Relaxed crystal structures

Cs2SiO2S (C2/m), relaxed in r2SCAN+rVV10:
{"group": "C2/m", "cell": {"a": 13.104, "b": 6.726, "c": 9.082, "beta": 129.38}, "sites": [["Cs", "4i", 0.0884, 0, 0.3151], ["Cs", "4i", 0.3493, 0, 0.2419], ["Si", "4i", 0.3966, 0, 0.8343], ["O", "4g", 0, 0.3234, 0], ["O", "4i", 0.3877, 0, 0.6519], ["S", "4i", 0.2137, 0, 0.774]]}

Li2CaSiO4 (I-42m), relaxed in r2SCAN+rVV10:
{"group": "I-42m", "cell": {"a": 5.023, "c": 6.407}, "sites": [["Li", "4d", 0, 0.5, 0.25], ["Ca", "2a", 0, 0, 0], ["Si", "2b", 0, 0, 0.5], ["O", "8i", 0.1907, 0.1907, 0.356]]}
